Relaxed surfaces of Ti7B12In2 (P-6m2)

Miller indices refer to the conventional cell with roughly a = 3.0 Å, c = 26.8 Å. A slab's termination, or an adsorbate's site, needn't be the most stable one. Unless it was free, the lattice is the bulk crystal's, which may come from another functional.

A (0001) slab (12 B, 2 In and 7 Ti atoms), relaxed in r2SCAN:
21
Lattice="3.0464 0 0 -1.5232 2.6383 0 0 0 38.6247" pbc="T T F"
In 0 1.759 7.325
Ti 0 0 9.745
B 1.523 0.879 11.267
B 0 1.759 11.273
Ti 0 0 12.882
B 1.523 0.879 14.493
B 0 1.759 14.493
Ti 0 0 16.104
B 1.523 0.879 17.706
B 0 1.759 17.706
Ti 0 0 19.312
B 1.523 0.879 20.918
B 0 1.759 20.918
Ti 0 0 22.521
B 1.523 0.879 24.132
B 0 1.759 24.132
Ti 0 0 25.743
B 1.523 0.879 27.357
B 0 1.759 27.352
Ti 0 0 28.88
In 0 1.759 31.299

A (10-15) slab (60 B, 10 In and 35 Ti atoms), relaxed in r2SCAN with the first 59 atoms held:
105
Lattice="3.0464 0 0 1.5232 29.8478 0 0 0 29.7915" pbc="T T F"
B 1.523 27.401 11.605
B 1.523 20.082 11.921
Ti 3.046 6.258 11.972
Ti 3.046 18.247 11.997
B 1.523 4.493 12.083
B 1.523 16.415 12.075
B 3.046 27.013 12.394
Ti 1.523 25.184 12.474
B 3.046 23.355 12.553
In 3.046 11.732 12.709
B 3.046 4.115 12.878
B 3.046 16.016 12.859
B 3.046 0.436 13.025
Ti 1.523 2.273 12.95
Ti 1.523 14.262 12.975
B 1.523 22.966 13.342
Ti 3.046 21.141 13.423
B 1.523 19.307 13.5
B 1.523 0.049 13.815
In 1.523 8.01 13.816
Ti 1.523 28.06 13.891
B 3.046 26.235 13.972
Ti 1.523 5.092 14.339
B 3.046 18.916 14.287
B 3.046 3.327 14.45
B 3.046 15.249 14.442
Ti 1.523 17.081 14.364
Ti 3.046 24.018 14.84
B 1.523 25.847 14.761
B 1.523 22.189 14.92
In 1.523 10.566 15.076
B 1.523 2.949 15.244
B 1.523 14.85 15.225
Ti 3.046 1.107 15.317
Ti 3.046 13.096 15.342
B 3.046 29.117 15.392
B 3.046 21.8 15.708
Ti 1.523 19.975 15.79
B 3.046 18.141 15.866
In 3.046 6.844 16.183
B 1.523 28.731 16.182
B 1.523 25.069 16.339
Ti 3.046 26.894 16.258
Ti 3.046 3.925 16.706
Ti 3.046 15.915 16.73
B 1.523 17.75 16.654
B 1.523 2.161 16.817
B 1.523 14.083 16.808
B 3.046 24.681 17.128
Ti 1.523 22.852 17.207
B 3.046 21.023 17.286
In 3.046 9.4 17.442
B 3.046 1.783 17.611
B 3.046 13.684 17.592
Ti 1.523 11.93 17.708
Ti 3.046 29.788 17.683
B 1.523 27.951 17.759
B 1.523 20.634 18.075
Ti 3.046 18.809 18.156
B 1.523 6.567 7.589
B 3.046 6.356 8.047
Ti 1.523 4.426 8.272
B 3.046 2.75 8.397
B 1.523 2.285 9.004
Ti 3.046 0.467 9.225
B 3.046 28.64 9.339
Ti 1.523 7.363 9.613
B 3.046 5.596 9.696
B 1.523 28.138 9.944
Ti 3.046 26.304 10.167
B 1.523 24.608 10.263
B 1.523 5.23 10.502
Ti 3.046 3.402 10.631
B 1.523 1.554 10.652
B 3.046 24.101 10.875
In 3.046 9.34 11.133
Ti 1.523 22.261 11.115
B 3.046 20.573 11.245
B 3.046 1.186 11.449
Ti 3.046 29.212 11.574
B 1.523 16.992 18.246
B 3.046 27.482 18.441
Ti 1.523 25.774 18.566
In 1.523 5.651 18.666
B 3.046 23.932 18.808
Ti 1.523 2.814 19.015
B 3.046 16.601 19.044
Ti 1.523 14.758 19.058
B 3.046 12.935 19.187
B 1.523 23.424 19.419
Ti 3.046 21.725 19.521
B 1.523 19.884 19.752
In 1.523 8.209 19.989
B 1.523 12.528 19.977
Ti 3.046 10.76 20.057
B 3.046 19.377 20.366
Ti 1.523 17.685 20.474
B 3.046 15.838 20.701
In 3.046 4.334 21.183
B 1.523 15.335 21.302
Ti 3.046 13.643 21.408
B 1.523 11.785 21.61
B 3.046 11.263 22.239
In 3.046 7.015 22.545
Ti 1.523 9.715 22.505

A (10-14) slab (60 B, 10 In and 35 Ti atoms), relaxed in r2SCAN with the first 63 atoms held:
105
Lattice="3.0464 0 0 0 28.7792 0 0 0 30.6647" pbc="T T F"
B 0 1.905 11.896
Ti 0 6.974 12.003
B 1.523 23.738 11.994
Ti 1.523 0.081 12.122
B 0 16.772 12.084
Ti 0 21.926 12.225
B 1.523 5.224 12.259
In 0 12.49 12.287
Ti 1.523 15.033 12.344
B 0 27.048 12.353
B 1.523 20.104 12.452
B 0 4.913 13.082
B 1.523 26.726 13.172
Ti 1.523 3.083 13.305
B 0 19.78 13.27
Ti 0 24.909 13.401
B 0 1.258 13.532
Ti 1.523 17.957 13.497
B 1.523 23.093 13.631
In 1.523 8.872 13.697
B 0 16.138 13.725
B 1.523 0.938 14.351
B 0 22.771 14.449
Ti 1.523 6.006 14.458
B 1.523 15.804 14.539
Ti 0 27.893 14.577
B 0 4.257 14.714
In 1.523 11.523 14.742
Ti 1.523 20.959 14.68
Ti 0 14.066 14.799
B 1.523 26.08 14.808
B 0 19.137 14.907
B 1.523 3.946 15.536
B 0 25.758 15.626
B 1.523 18.812 15.724
Ti 0 2.115 15.76
Ti 1.523 23.942 15.856
B 1.523 0.291 15.986
Ti 0 16.99 15.951
B 0 22.126 16.085
In 0 7.904 16.151
B 1.523 15.17 16.179
B 0 28.749 16.805
Ti 0 5.039 16.912
B 1.523 21.803 16.903
B 0 14.837 16.993
Ti 1.523 26.925 17.031
Ti 0 19.991 17.134
B 1.523 3.289 17.168
In 0 10.556 17.196
Ti 1.523 13.099 17.253
B 0 25.113 17.262
B 1.523 18.169 17.361
B 0 2.978 17.991
B 1.523 24.791 18.081
Ti 1.523 1.148 18.215
B 0 17.845 18.179
Ti 0 22.975 18.31
Ti 1.523 16.022 18.406
B 0 28.102 18.441
B 1.523 21.159 18.54
In 1.523 6.937 18.606
B 0 14.203 18.634
B 1.523 6.936 7.612
B 0 6.764 8.084
Ti 1.523 4.857 8.462
B 0 3.198 8.72
B 1.523 2.784 9.363
Ti 1.523 7.892 9.567
Ti 0 0.988 9.726
B 0 6.137 9.79
B 1.523 28.101 9.97
B 1.523 5.835 10.622
B 0 27.649 10.627
Ti 0 4.029 10.896
In 0 9.987 10.907
Ti 1.523 25.835 11.01
B 1.523 2.194 11.066
B 0 24.172 11.279
B 1.523 17.025 11.557
B 1.523 27.694 19.16
Ti 1.523 4.141 19.294
B 1.523 13.858 19.434
B 0 20.853 19.373
Ti 0 25.999 19.421
Ti 1.523 19.032 19.543
In 1.523 9.536 19.819
Ti 0 12.119 19.778
B 0 17.23 19.815
B 1.523 24.189 19.818
B 0 23.735 20.47
B 1.523 16.92 20.637
Ti 1.523 22.053 20.704
Ti 0 15.071 20.814
B 1.523 13.282 21.111
B 0 20.237 21.081
In 0 5.89 21.28
B 1.523 19.781 21.726
B 0 12.962 21.946
Ti 0 18.116 21.971
Ti 1.523 11.237 22.16
B 1.523 16.312 22.34
In 0 8.642 22.482
B 0 15.876 22.995
Ti 1.523 14.246 23.185

A (10-13) slab (60 B, 10 In and 35 Ti atoms), relaxed in r2SCAN with the first 64 atoms held:
105
Lattice="3.0464 0 0 1.5232 27.9199 0 0 0 30.9075" pbc="T T F"
B 1.523 6.477 11.641
Ti 3.046 22.601 11.822
In 3.046 10.474 11.905
Ti 3.046 4.673 12.024
B 3.046 17.454 12.134
B 1.523 20.806 12.208
B 1.523 27.465 12.343
B 1.523 2.876 12.41
Ti 1.523 15.745 12.546
In 3.046 13.207 12.713
Ti 3.046 25.676 12.731
Ti 3.046 7.687 12.915
B 3.046 20.555 13.051
B 1.523 23.887 13.119
B 3.046 2.628 13.254
B 1.523 5.967 13.324
Ti 1.523 18.759 13.437
Ti 1.523 0.832 13.64
B 3.046 16.967 13.825
B 3.046 23.638 13.962
B 1.523 26.966 14.029
B 3.046 5.729 14.171
In 1.523 9.726 14.435
Ti 1.523 21.853 14.352
Ti 1.523 3.925 14.555
B 1.523 16.706 14.664
B 3.046 20.058 14.738
B 3.046 2.128 14.94
B 3.046 26.717 14.873
Ti 3.046 14.998 15.076
In 1.523 12.459 15.243
Ti 1.523 24.928 15.261
Ti 1.523 6.939 15.445
B 1.523 19.807 15.581
B 3.046 23.139 15.649
B 1.523 1.881 15.784
B 3.046 5.219 15.854
Ti 3.046 18.011 15.967
Ti 3.046 0.084 16.17
B 1.523 16.219 16.355
B 1.523 22.89 16.492
B 3.046 26.218 16.559
B 1.523 4.981 16.701
Ti 3.046 21.105 16.882
In 3.046 8.979 16.965
Ti 3.046 3.177 17.085
B 3.046 15.958 17.195
B 1.523 19.31 17.268
B 1.523 25.969 17.403
B 1.523 1.38 17.47
Ti 1.523 14.25 17.607
In 3.046 11.711 17.773
Ti 3.046 24.18 17.791
Ti 3.046 6.191 17.975
B 3.046 19.059 18.111
B 1.523 22.391 18.179
B 3.046 1.133 18.314
B 1.523 4.471 18.384
Ti 1.523 17.263 18.497
Ti 3.046 27.256 18.7
B 3.046 15.471 18.885
B 3.046 22.142 19.022
B 1.523 25.47 19.089
B 3.046 4.233 19.231
B 1.523 4.204 7.623
B 3.046 3.997 8.096
B 1.523 7.366 8.553
Ti 1.523 2.171 8.664
B 3.046 0.567 9.066
B 3.046 7.283 9.073
Ti 1.523 5.38 9.527
B 1.523 0.198 9.748
B 3.046 3.557 9.858
Ti 1.523 26.373 10.264
Ti 1.523 8.447 10.455
B 3.046 24.736 10.645
B 1.523 3.335 10.718
B 3.046 6.728 10.791
Ti 3.046 1.556 11.156
B 1.523 24.338 11.33
B 3.046 27.684 11.494
B 1.523 17.66 11.586
Ti 1.523 20.358 19.366
Ti 1.523 2.482 19.461
In 1.523 8.195 19.632
B 1.523 15.196 19.713
B 3.046 18.587 19.796
B 3.046 25.13 19.845
Ti 3.046 13.493 20.207
Ti 1.523 23.468 20.249
Ti 1.523 5.464 20.463
In 1.523 10.926 20.463
B 1.523 18.35 20.642
B 3.046 21.695 20.787
Ti 3.046 16.524 20.981
B 1.523 14.766 21.434
B 1.523 21.299 21.472
Ti 3.046 19.661 21.865
In 3.046 7.331 22.332
B 3.046 14.52 22.295
B 1.523 17.895 22.391
Ti 1.523 12.814 22.651
B 3.046 17.518 23.083
In 3.046 10.229 23.203
Ti 1.523 15.91 23.414

A (10-12) slab (48 B, 8 In and 28 Ti atoms), relaxed in r2SCAN with the first 42 atoms held:
84
Lattice="3.0464 0 0 0 27.2895 0 0 0 28.2285" pbc="T T F"
B 0 6.19 11.804
B 1.523 20.351 11.906
B 1.523 2.859 12.044
Ti 0 25.249 11.975
B 0 17.007 12.143
B 1.523 23.504 12.527
Ti 0 1.106 12.595
In 0 10.036 12.562
B 1.523 6.031 12.669
Ti 1.523 15.344 12.712
B 0 20.179 12.768
In 0 12.832 13.113
B 1.523 26.654 13.148
Ti 0 4.271 13.218
Ti 1.523 18.427 13.319
B 0 23.333 13.39
B 1.523 2.517 13.769
Ti 0 7.354 13.826
B 0 16.679 13.871
Ti 1.523 21.592 13.943
B 0 26.484 14.011
B 1.523 5.679 14.392
B 0 19.841 14.494
B 0 2.349 14.632
Ti 1.523 24.739 14.563
B 1.523 16.497 14.732
B 0 22.994 15.116
Ti 1.523 0.596 15.183
In 1.523 9.526 15.15
B 0 5.521 15.258
Ti 0 14.834 15.3
B 1.523 19.669 15.357
In 1.523 12.322 15.701
B 0 26.144 15.736
Ti 1.523 3.761 15.807
Ti 0 17.917 15.908
B 1.523 22.823 15.978
B 0 2.007 16.358
Ti 1.523 6.844 16.415
B 1.523 16.169 16.46
Ti 0 21.082 16.532
B 1.523 25.974 16.599
B 1.523 24.402 7.659
B 0 24.305 8.151
B 1.523 3.441 8.875
Ti 1.523 22.487 8.861
B 0 3.283 9.382
B 0 20.896 9.407
B 1.523 6.65 9.504
Ti 1.523 25.705 9.481
B 0 23.967 9.935
B 0 6.614 10.036
Ti 1.523 1.567 10.095
B 1.523 20.595 10.111
B 0 27.146 10.558
Ti 1.523 4.766 10.652
Ti 0 18.906 10.815
B 1.523 23.812 10.807
B 0 3.002 11.172
Ti 1.523 7.877 11.307
B 1.523 17.279 11.373
Ti 0 22.086 11.401
B 1.523 26.981 11.414
B 0 5.176 16.985
Ti 0 24.253 17.072
B 1.523 1.863 17.233
B 1.523 19.386 17.178
B 0 15.994 17.34
Ti 0 0.099 17.695
B 1.523 5.004 17.858
In 0 8.997 17.895
Ti 1.523 14.313 17.875
B 0 19.073 17.896
Ti 0 3.302 18.24
Ti 1.523 17.44 18.43
B 1.523 25.632 18.376
In 0 11.807 18.461
B 0 25.535 18.887
Ti 0 6.349 18.963
B 0 15.705 19.121
B 1.523 15.354 19.856
Ti 0 13.9 20.48
In 1.523 8.339 20.675
In 1.523 11.296 21.275

A (10-11) slab (48 B, 8 In and 28 Ti atoms), relaxed in r2SCAN with the first 36 atoms held:
84
Lattice="3.0464 0 0 1.5232 26.9042 0 0 0 27.1274" pbc="T T F"
B 3.046 0.908 11.481
In 1.523 11.301 11.621
Ti 3.046 19.726 11.568
B 3.046 4.108 11.796
In 1.523 14.137 11.901
Ti 3.046 22.937 11.884
B 3.046 7.325 12.113
Ti 3.046 26.128 12.198
B 1.523 18.039 12.285
Ti 1.523 2.415 12.513
B 1.523 21.246 12.601
Ti 1.523 5.626 12.829
B 1.523 24.444 12.916
Ti 1.523 8.753 13.137
B 3.046 0.735 13.231
B 3.046 17.94 13.159
B 3.046 3.933 13.546
B 3.046 21.158 13.476
B 3.046 24.358 13.791
B 3.046 7.141 13.862
Ti 1.523 16.34 13.885
B 1.523 0.649 14.106
In 3.046 11.042 14.247
Ti 1.523 19.467 14.193
B 1.523 3.849 14.422
In 3.046 13.878 14.526
Ti 1.523 22.678 14.51
B 1.523 7.066 14.739
Ti 1.523 25.869 14.824
B 3.046 17.78 14.911
Ti 3.046 2.157 15.139
B 3.046 20.988 15.227
Ti 3.046 5.367 15.455
B 3.046 24.185 15.542
Ti 3.046 8.494 15.763
B 1.523 17.682 15.785
B 1.523 21.664 7.636
B 1.523 24.946 7.96
B 3.046 21.557 8.143
B 3.046 24.947 8.488
B 3.046 4.394 8.587
B 3.046 7.643 8.902
Ti 1.523 19.877 9.035
B 1.523 4.284 9.107
Ti 1.523 23.171 9.282
B 1.523 7.661 9.436
B 3.046 18.341 9.734
Ti 1.523 26.397 9.668
Ti 3.046 2.643 9.983
B 3.046 21.452 9.955
Ti 3.046 5.88 10.228
B 3.046 24.717 10.284
B 1.523 18.111 10.461
B 1.523 0.99 10.619
Ti 3.046 9.039 10.578
B 1.523 21.387 10.845
B 1.523 4.172 10.916
B 1.523 7.423 11.236
B 1.523 24.621 11.159
Ti 3.046 16.617 11.306
B 1.523 0.478 15.856
B 1.523 20.907 16.111
B 1.523 3.68 16.186
B 1.523 24.073 16.423
B 1.523 6.889 16.491
Ti 3.046 16.071 16.5
B 3.046 0.391 16.726
Ti 3.046 19.182 16.752
In 1.523 10.778 17.03
Ti 3.046 22.422 16.97
B 3.046 3.616 17.064
In 1.523 13.629 17.319
B 3.046 6.804 17.377
Ti 3.046 25.629 17.372
B 1.523 17.579 17.593
Ti 1.523 1.899 17.69
Ti 1.523 5.147 17.927
Ti 1.523 8.248 18.349
B 3.046 17.317 18.36
B 3.046 0.213 18.528
B 1.523 0.167 19.051
Ti 1.523 15.908 19.121
In 3.046 10.398 19.858
In 3.046 13.4 20.158
